Relaxed structures: I4/mmm Sr3Ti2O7(001) on Pnma Sb2Se3(100)

3 cells of Sr3Ti2O7(001) on 1 of Sb2Se3(100), with [010] along [010]; the film is strained by +2.5% and −0.4% in the plane and −0.4% along its normal. The learned potential PET-MAD placed the film on the substrate, for up to three pairs of terminations. DFT then relaxed up to 6 Å on each side of the interface, with the rest of the substrate held and the rest of the film rigid, and the same atoms of each slab alone.

The interface (42 O, 16 Sb, 24 Se, 18 Sr and 12 Ti atoms), relaxed in r2SCAN+rVV10:
112
Lattice="3.9915 0 0 0 11.6356 0 0 0 57.6" pbc="T T F"
Se 0.994 2.22 7.102
Se 2.988 5.281 7.92
Sb 2.986 0.526 7.974
Se 0.998 10.084 9.098
Sb 0.992 4.043 9.164
Sb 2.988 7.879 10.081
Se 2.992 1.492 10.353
Se 0.994 6.416 11.184
Sb 0.993 11.212 11.427
Se 2.994 9.385 12.252
Se 0.998 3.567 13.206
Sb 2.994 5.378 13.986
Se 2.994 0.633 14.198
Se 0.998 7.304 15.087
Sb 0.998 1.996 15.368
Sb 2.994 9.64 16.087
Se 2.994 4.331 16.367
Se 0.998 11.002 17.257
Sb 0.998 6.258 17.469
Se 2.994 8.068 18.248
Se 0.998 2.251 19.203
Sb 2.994 0.44 19.982
Se 2.994 5.184 20.194
Se 0.998 10.149 21.084
Sb 0.998 3.822 21.364
Sb 2.994 7.814 22.084
Se 2.994 1.487 22.364
Se 0.998 6.451 23.254
Sb 0.998 11.196 23.466
Se 2.994 9.385 24.245
Se 1.025 3.602 25.191
Sb 3.023 5.429 25.986
Se 3.021 0.668 26.172
Se 1.022 7.302 27.11
Sb 1.021 2.025 27.326
Sb 3.025 9.775 28.184
Se 3.02 4.336 28.354
Se 1.031 11.081 29.396
Sb 0.983 6.248 29.467
Se 3.018 8.05 30.209
O 3.12 2.4 32.615
O 3.134 6.19 32.566
O 3.116 10.246 32.646
Sr 1.052 0.461 32.783
Sr 1.061 4.327 32.819
Sr 1.051 8.282 32.846
Ti 3.049 2.404 34.51
O 1.121 6.291 34.522
Ti 3.047 6.281 34.508
O 3.103 8.221 34.5
Ti 3.047 10.19 34.525
O 3.109 0.478 34.601
O 1.117 2.409 34.551
O 3.11 4.347 34.57
O 1.113 10.17 34.57
Sr 1.078 0.48 36.518
O 3.107 2.42 36.511
Sr 1.079 4.336 36.513
O 3.109 6.3 36.482
Sr 1.08 8.233 36.517
O 3.106 10.141 36.509
O 3.095 0.47 38.435
O 1.099 2.409 38.433
O 3.095 4.348 38.435
O 1.099 6.287 38.433
O 3.095 8.227 38.435
O 1.099 10.166 38.433
Ti 3.095 2.409 38.465
Ti 3.095 6.288 38.465
Ti 3.095 10.166 38.465
Sr 1.099 0.47 40.215
Sr 1.099 4.348 40.215
Sr 1.099 8.227 40.215
O 3.095 2.409 40.411
O 3.095 6.288 40.411
O 3.095 10.166 40.411
O 1.099 0.47 42.689
O 1.099 4.348 42.689
O 1.099 8.227 42.689
Sr 3.095 2.409 42.885
Sr 3.095 6.287 42.885
Sr 3.095 10.166 42.885
Ti 1.099 0.47 44.635
Ti 1.099 4.348 44.635
Ti 1.099 8.227 44.635
O 3.095 0.469 44.667
O 1.099 2.409 44.665
O 3.095 4.348 44.667
O 1.099 6.287 44.665
O 3.095 8.226 44.667
O 1.099 10.166 44.665
O 1.095 0.47 46.594
Sr 3.102 2.409 46.579
O 1.095 4.349 46.594
Sr 3.102 6.288 46.579
O 1.095 8.227 46.594
Sr 3.102 10.166 46.579
O 1.097 2.408 48.547
O 1.097 6.287 48.547
O 1.097 10.165 48.547
Ti 1.12 0.475 48.593
O 3.089 0.471 48.553
O 3.089 4.349 48.553
Ti 1.12 4.354 48.593
Ti 1.12 8.232 48.593
O 3.089 8.228 48.553
Sr 3.112 2.413 50.27
Sr 3.112 6.292 50.27
Sr 3.112 10.17 50.27
O 1.09 0.467 50.486
O 1.09 4.345 50.486
O 1.09 8.224 50.486

The strained slab of I4/mmm Sr3Ti2O7(001) alone (42 O, 18 Sr and 12 Ti atoms), relaxed in r2SCAN+rVV10:
72
Lattice="3.9915 0 0 0 11.6356 0 0 0 32" pbc="T T F"
O 3.13 2.404 7.06
O 3.13 6.282 7.06
O 3.131 10.16 7.061
Sr 1.056 0.464 7.276
Sr 1.056 4.343 7.275
Sr 1.056 8.221 7.275
O 3.111 0.464 9.005
O 1.12 2.403 8.998
Ti 3.052 2.404 8.961
O 3.111 4.343 9.005
O 1.121 6.282 8.998
Ti 3.05 6.282 8.961
O 3.111 8.221 9.005
O 1.121 10.16 8.998
Ti 3.051 10.161 8.961
Sr 1.087 0.464 10.969
O 3.113 2.404 10.952
Sr 1.084 4.343 10.969
O 3.114 6.282 10.951
Sr 1.084 8.222 10.97
O 3.113 10.161 10.952
O 3.101 0.464 12.885
O 1.106 2.404 12.883
Ti 3.102 2.404 12.916
O 3.101 4.343 12.885
O 1.106 6.282 12.883
Ti 3.102 6.282 12.916
O 3.101 8.222 12.885
O 1.106 10.161 12.883
Ti 3.102 10.161 12.916
Sr 1.106 0.464 14.665
Sr 1.106 4.343 14.665
Sr 1.106 8.222 14.665
O 3.102 2.404 14.862
O 3.102 6.283 14.862
O 3.102 10.161 14.862
O 1.106 0.465 17.139
O 1.106 4.343 17.139
O 1.106 8.222 17.139
Sr 3.102 2.404 17.336
Sr 3.102 6.282 17.336
Sr 3.102 10.161 17.336
Ti 1.106 0.464 19.085
O 3.102 0.464 19.117
O 1.106 2.404 19.115
Ti 1.106 4.343 19.085
O 3.102 4.343 19.117
O 1.106 6.282 19.115
Ti 1.106 8.222 19.085
O 3.102 8.221 19.117
O 1.106 10.161 19.115
O 1.102 0.465 21.044
Sr 3.109 2.404 21.03
O 1.102 4.343 21.044
Sr 3.109 6.283 21.03
O 1.102 8.222 21.044
Sr 3.109 10.161 21.03
Ti 1.127 0.47 23.043
O 3.095 0.466 23.004
O 1.104 2.403 22.997
Ti 1.127 4.348 23.043
O 3.095 4.344 23.004
O 1.104 6.281 22.997
Ti 1.127 8.227 23.043
O 3.095 8.223 23.004
O 1.104 10.16 22.997
Sr 3.119 2.408 24.72
Sr 3.119 6.286 24.72
Sr 3.119 10.165 24.72
O 1.096 0.462 24.936
O 1.096 4.34 24.936
O 1.096 8.219 24.936
